Relaxed structures from a DFT study of EtCpH adsorbed on Ni(111)

They can include metastable forms and reference structures, such as a clean host or a free molecule. Learned potentials proposed many of the starting structures, and made any amorphous part.

A slab (C7H10Ni64, net moment 38.3 μB), relaxed in rev-vdW-DF2 with the first 32 atoms held:
81
Lattice="9.8909 0 0 -4.9455 8.5658 0 0 0 25" pbc="T T F"
Ni 0 0 6
Ni 2.473 0 6
Ni 4.946 0 6
Ni 7.418 0 6
Ni -1.236 2.141 6
Ni 1.236 2.141 6
Ni 3.709 2.141 6
Ni 6.182 2.141 6
Ni -2.473 4.283 6
Ni 0 4.283 6
Ni 2.473 4.283 6
Ni 4.946 4.283 6
Ni -3.709 6.424 6
Ni -1.236 6.424 6
Ni 1.236 6.424 6
Ni 3.709 6.424 6
Ni 0 1.428 8.019
Ni 2.473 1.428 8.019
Ni 4.946 1.428 8.019
Ni 7.418 1.428 8.019
Ni -1.236 3.569 8.019
Ni 1.236 3.569 8.019
Ni 3.709 3.569 8.019
Ni 6.182 3.569 8.019
Ni -2.473 5.71 8.019
Ni 0 5.71 8.019
Ni 2.473 5.71 8.019
Ni 4.946 5.71 8.019
Ni -3.709 7.852 8.019
Ni -1.236 7.852 8.019
Ni 1.236 7.852 8.019
Ni 3.709 7.852 8.019
Ni 1.239 0.712 10.022
Ni 3.716 0.709 10.021
Ni 8.659 0.731 10.049
Ni -0.007 2.848 10.03
Ni 2.476 2.855 10.023
Ni 4.96 2.851 10.045
Ni -1.243 4.977 10.032
Ni 1.243 4.993 10.021
Ni 3.729 4.987 10.039
Ni 6.198 4.979 10.042
Ni -2.467 7.129 10.018
Ni 0.01 7.134 10.021
Ni 2.482 7.144 10.026
Ni 4.95 7.135 10.026
Ni 6.187 0.734 10.061
Ni 7.414 2.836 10.063
Ni 1.254 2.134 12.017
Ni 3.677 2.129 12.005
Ni 0.043 4.295 11.998
Ni 2.483 4.284 12.026
Ni 4.94 4.292 12.045
Ni -3.699 6.434 12.009
Ni -1.229 6.422 12.001
Ni 1.252 6.419 12.02
Ni 3.719 6.424 12.028
Ni -0.007 8.535 12.015
Ni -4.931 8.556 12.022
Ni -2.474 8.552 12.014
Ni 2.486 8.55 12.013
Ni -2.429 4.261 12.097
Ni -1.181 2.142 12.161
Ni 6.116 2.107 12.21
C 6.297 3.38 13.964
C 7.725 3.708 13.996
C 8.467 2.444 14.114
C 6.111 1.968 14.23
H 5.523 4.117 14.226
H -0.24 8.037 14.222
H 7.661 0.373 14.35
H -1.792 4.646 14.424
H 3.972 1.905 14.495
H -0.431 2.479 14.576
C 7.471 1.419 14.652
C 4.882 1.512 14.987
C 4.76 0.007 15.193
H 0.676 8.163 15.741
H 7.516 1.43 15.768
H -1.101 8.326 15.75
H 4.923 2.001 15.983

A slab (C7H10Ni64, net moment 38.6 μB), relaxed in rev-vdW-DF2 with the first 32 atoms held:
81
Lattice="9.8909 0 0 -4.9455 8.5658 0 0 0 25" pbc="T T F"
Ni 0 0 6
Ni 2.473 0 6
Ni 4.946 0 6
Ni 7.418 0 6
Ni -1.236 2.141 6
Ni 1.236 2.141 6
Ni 3.709 2.141 6
Ni 6.182 2.141 6
Ni -2.473 4.283 6
Ni 0 4.283 6
Ni 2.473 4.283 6
Ni 4.946 4.283 6
Ni -3.709 6.424 6
Ni -1.236 6.424 6
Ni 1.236 6.424 6
Ni 3.709 6.424 6
Ni 0 1.428 8.019
Ni 2.473 1.428 8.019
Ni 4.946 1.428 8.019
Ni 7.418 1.428 8.019
Ni -1.236 3.569 8.019
Ni 1.236 3.569 8.019
Ni 3.709 3.569 8.019
Ni 6.182 3.569 8.019
Ni -2.473 5.71 8.019
Ni 0 5.71 8.019
Ni 2.473 5.71 8.019
Ni 4.946 5.71 8.019
Ni -3.709 7.852 8.019
Ni -1.236 7.852 8.019
Ni 1.236 7.852 8.019
Ni 3.709 7.852 8.019
Ni 1.24 0.717 10.023
Ni 3.713 0.713 10.025
Ni 6.189 0.703 10.029
Ni 8.656 0.705 10.025
Ni 0.011 2.861 10.029
Ni 2.48 2.878 10.046
Ni 4.95 2.85 10.019
Ni 7.425 2.85 10.027
Ni -1.226 4.996 10.023
Ni 3.715 5.002 10.037
Ni 6.19 4.997 10.018
Ni -2.473 7.143 10.018
Ni 0.016 7.131 10.04
Ni 1.25 5.006 10.053
Ni 2.474 7.116 10.076
Ni 4.93 7.126 10.05
Ni 0.016 0.007 12.013
Ni 2.47 0.01 12.024
Ni 4.93 0.018 12.019
Ni 7.432 0.02 12.02
Ni -1.227 2.143 12.023
Ni 1.245 2.141 12.02
Ni 3.719 2.139 12.018
Ni 6.192 2.143 12.024
Ni -2.464 4.275 12.021
Ni -0.014 4.266 12.021
Ni 4.986 4.259 11.994
Ni -3.69 6.425 12.013
Ni -1.276 6.432 11.999
Ni 2.516 4.308 12.108
Ni 1.166 6.444 12.162
Ni 3.76 6.414 12.181
C 2.749 5.13 14.003
C 1.324 5.476 14.005
C 1.188 6.9 14.126
H 2.786 8.462 14.144
C 3.532 6.356 14.18
H 0.541 4.755 14.266
H 3.112 4.169 14.391
H 5.511 5.559 14.459
H 0.263 7.355 14.489
C 2.532 7.456 14.55
H 5.364 7.279 14.825
C 4.849 6.308 14.931
H 2.526 7.595 15.656
C 4.69 5.962 16.42
H 4.198 4.986 16.55
H 5.675 5.911 16.905
H 4.094 6.716 16.955

A slab (C7H10Ni64, net moment 38.3 μB), relaxed in rev-vdW-DF2 with the first 32 atoms held:
81
Lattice="9.8909 0 0 -4.9455 8.5658 0 0 0 25" pbc="T T F"
Ni 0 0 6
Ni 2.473 0 6
Ni 4.946 0 6
Ni 7.418 0 6
Ni -1.236 2.141 6
Ni 1.236 2.141 6
Ni 3.709 2.141 6
Ni 6.182 2.141 6
Ni -2.473 4.283 6
Ni 0 4.283 6
Ni 2.473 4.283 6
Ni 4.946 4.283 6
Ni -3.709 6.424 6
Ni -1.236 6.424 6
Ni 1.236 6.424 6
Ni 3.709 6.424 6
Ni 0 1.428 8.019
Ni 2.473 1.428 8.019
Ni 4.946 1.428 8.019
Ni 7.418 1.428 8.019
Ni -1.236 3.569 8.019
Ni 1.236 3.569 8.019
Ni 3.709 3.569 8.019
Ni 6.182 3.569 8.019
Ni -2.473 5.71 8.019
Ni 0 5.71 8.019
Ni 2.473 5.71 8.019
Ni 4.946 5.71 8.019
Ni -3.709 7.852 8.019
Ni -1.236 7.852 8.019
Ni 1.236 7.852 8.019
Ni 3.709 7.852 8.019
Ni 1.23 0.707 10.03
Ni 3.713 0.714 10.022
Ni 6.197 0.709 10.044
Ni -0.007 2.835 10.032
Ni 4.966 2.846 10.039
Ni 7.435 2.837 10.042
Ni 2.48 2.851 10.021
Ni -1.23 4.987 10.018
Ni 1.247 4.992 10.021
Ni 3.718 5.003 10.026
Ni 6.187 4.993 10.026
Ni -2.47 7.136 10.022
Ni 0.007 7.133 10.021
Ni 4.95 7.155 10.049
Ni 8.651 0.695 10.063
Ni 2.478 7.158 10.061
Ni 3.72 2.142 12.026
Ni 1.28 2.154 11.998
Ni 6.176 2.151 12.044
Ni -2.463 4.292 12.009
Ni 0.008 4.28 12.001
Ni 2.489 4.277 12.02
Ni 4.955 4.282 12.028
Ni -3.694 6.414 12.022
Ni -1.238 6.41 12.014
Ni 1.23 6.394 12.015
Ni 3.722 6.408 12.013
Ni -2.455 8.558 12.016
Ni -0.031 8.554 12.005
Ni -1.193 2.118 12.098
Ni 2.407 8.532 12.209
Ni -4.889 8.565 12.16
C 7.543 1.239 13.964
C 8.973 1.56 13.996
C 9.708 0.292 14.114
H 6.773 1.979 14.229
H 0.983 5.902 14.223
C 2.405 8.392 14.228
H 3.948 6.79 14.345
H -0.539 2.495 14.423
H 0.265 8.339 14.495
H 0.811 0.321 14.576
C 3.762 7.837 14.649
C 1.174 7.942 14.986
C 1.046 6.438 15.193
H 1.909 6.024 15.736
H 0.133 6.196 15.755
H 3.806 7.844 15.765
H 1.219 8.431 15.982

A slab (C7H10Ni64, net moment 38.4 μB), relaxed in rev-vdW-DF2 with the first 32 atoms held:
81
Lattice="9.8909 0 0 -4.9455 8.5658 0 0 0 25" pbc="T T F"
Ni 0 0 6
Ni 2.473 0 6
Ni 4.946 0 6
Ni 7.418 0 6
Ni -1.236 2.141 6
Ni 1.236 2.141 6
Ni 3.709 2.141 6
Ni 6.182 2.141 6
Ni -2.473 4.283 6
Ni 0 4.283 6
Ni 2.473 4.283 6
Ni 4.946 4.283 6
Ni -3.709 6.424 6
Ni -1.236 6.424 6
Ni 1.236 6.424 6
Ni 3.709 6.424 6
Ni 0 1.428 8.019
Ni 2.473 1.428 8.019
Ni 4.946 1.428 8.019
Ni 7.418 1.428 8.019
Ni -1.236 3.569 8.019
Ni 1.236 3.569 8.019
Ni 3.709 3.569 8.019
Ni 6.182 3.569 8.019
Ni -2.473 5.71 8.019
Ni 0 5.71 8.019
Ni 2.473 5.71 8.019
Ni 4.946 5.71 8.019
Ni -3.709 7.852 8.019
Ni -1.236 7.852 8.019
Ni 1.236 7.852 8.019
Ni 3.709 7.852 8.019
Ni 1.255 0.712 10.048
Ni 6.182 0.71 10.026
Ni 8.671 0.709 10.03
Ni 0.028 2.84 10.043
Ni 2.488 2.846 10.041
Ni 7.427 2.847 10.02
Ni -1.228 4.991 10.023
Ni 1.242 4.992 10.02
Ni 3.718 4.994 10.018
Ni 6.19 4.985 10.015
Ni -2.464 7.146 10.037
Ni 0.002 7.14 10.027
Ni 2.478 7.136 10.027
Ni 4.956 7.139 10.024
Ni 3.696 0.717 10.08
Ni 4.933 2.837 10.05
Ni -1.228 2.14 12.014
Ni 6.199 2.139 12.015
Ni -2.458 4.268 12.016
Ni 0.009 4.281 12.015
Ni 2.482 4.315 11.998
Ni 4.958 4.285 12.006
Ni -1.219 6.393 12.018
Ni 1.25 6.42 12.025
Ni 3.715 6.423 12.022
Ni 6.176 6.374 11.996
Ni 0.033 8.555 12.018
Ni 2.486 8.559 12.023
Ni 4.933 8.553 12.027
Ni 1.288 2.153 12.101
Ni 3.737 2.173 12.213
Ni -2.483 8.482 12.154
C 1.624 0.538 13.975
C 2.06 1.938 13.994
C -2.174 8.252 14.123
H 0.598 0.236 14.223
H 4.927 0.235 14.229
C 3.517 1.975 14.203
H 6.143 3.105 14.329
H 1.423 2.734 14.404
H -2.273 7.224 14.48
C 3.926 0.549 14.594
H 3.799 4.074 14.618
C 4.084 3.1 15.053
C 5.59 3.045 15.286
H 3.989 0.488 15.706
H 5.894 2.113 15.787
H 5.92 3.888 15.911
H 3.574 3.045 16.038

A slab (C7H10Ni64, net moment 38.4 μB), relaxed in rev-vdW-DF2 with the first 32 atoms held:
81
Lattice="9.8909 0 0 -4.9455 8.5658 0 0 0 25" pbc="T T F"
Ni 0 0 6
Ni 2.473 0 6
Ni 4.946 0 6
Ni 7.418 0 6
Ni -1.236 2.141 6
Ni 1.236 2.141 6
Ni 3.709 2.141 6
Ni 6.182 2.141 6
Ni -2.473 4.283 6
Ni 0 4.283 6
Ni 2.473 4.283 6
Ni 4.946 4.283 6
Ni -3.709 6.424 6
Ni -1.236 6.424 6
Ni 1.236 6.424 6
Ni 3.709 6.424 6
Ni 0 1.428 8.019
Ni 2.473 1.428 8.019
Ni 4.946 1.428 8.019
Ni 7.418 1.428 8.019
Ni -1.236 3.569 8.019
Ni 1.236 3.569 8.019
Ni 3.709 3.569 8.019
Ni 6.182 3.569 8.019
Ni -2.473 5.71 8.019
Ni 0 5.71 8.019
Ni 2.473 5.71 8.019
Ni 4.946 5.71 8.019
Ni -3.709 7.852 8.019
Ni -1.236 7.852 8.019
Ni 1.236 7.852 8.019
Ni 3.709 7.852 8.019
Ni 1.245 0.708 10.028
Ni 3.715 0.711 10.021
Ni 6.182 0.713 10.016
Ni 8.663 0.711 10.019
Ni 0.013 2.856 10.022
Ni 2.485 2.869 10.035
Ni 4.946 2.872 10.038
Ni 7.424 2.854 10.02
Ni -1.229 4.994 10.028
Ni 1.263 4.99 10.046
Ni -2.472 7.128 10.028
Ni 0.017 7.126 10.035
Ni 2.482 7.13 10.029
Ni 4.936 7.126 10.05
Ni 3.724 5.006 10.067
Ni 6.168 4.984 10.056
Ni 0.021 0.025 12.021
Ni 7.41 0.041 11.992
Ni -1.219 2.146 12.016
Ni 1.244 2.136 12.016
Ni 3.72 2.1 12.002
Ni 6.194 2.131 12.003
Ni -2.453 4.273 12.02
Ni 0.007 4.271 12.015
Ni -3.681 6.424 12.014
Ni -1.225 6.418 12.027
Ni 1.228 6.432 12.035
Ni -2.461 8.559 12.027
Ni 0.004 8.56 12.023
Ni 2.524 4.25 12.11
Ni 3.706 6.5 12.14
Ni 4.974 4.243 12.21
C 2.806 5.87 13.947
C 3.239 4.467 13.996
C 3.954 6.721 14.113
C 4.699 4.433 14.201
H 1.78 6.178 14.193
H 7.325 3.302 14.33
H 6.105 6.176 14.261
H 2.604 3.686 14.436
H 3.848 7.749 14.469
H 4.982 2.334 14.612
C 5.099 5.859 14.603
C 5.265 3.307 15.05
C 6.771 3.362 15.286
H 5.134 5.913 15.718
H 7.073 4.295 15.787
H 7.1 2.519 15.912
H 4.753 3.361 16.035
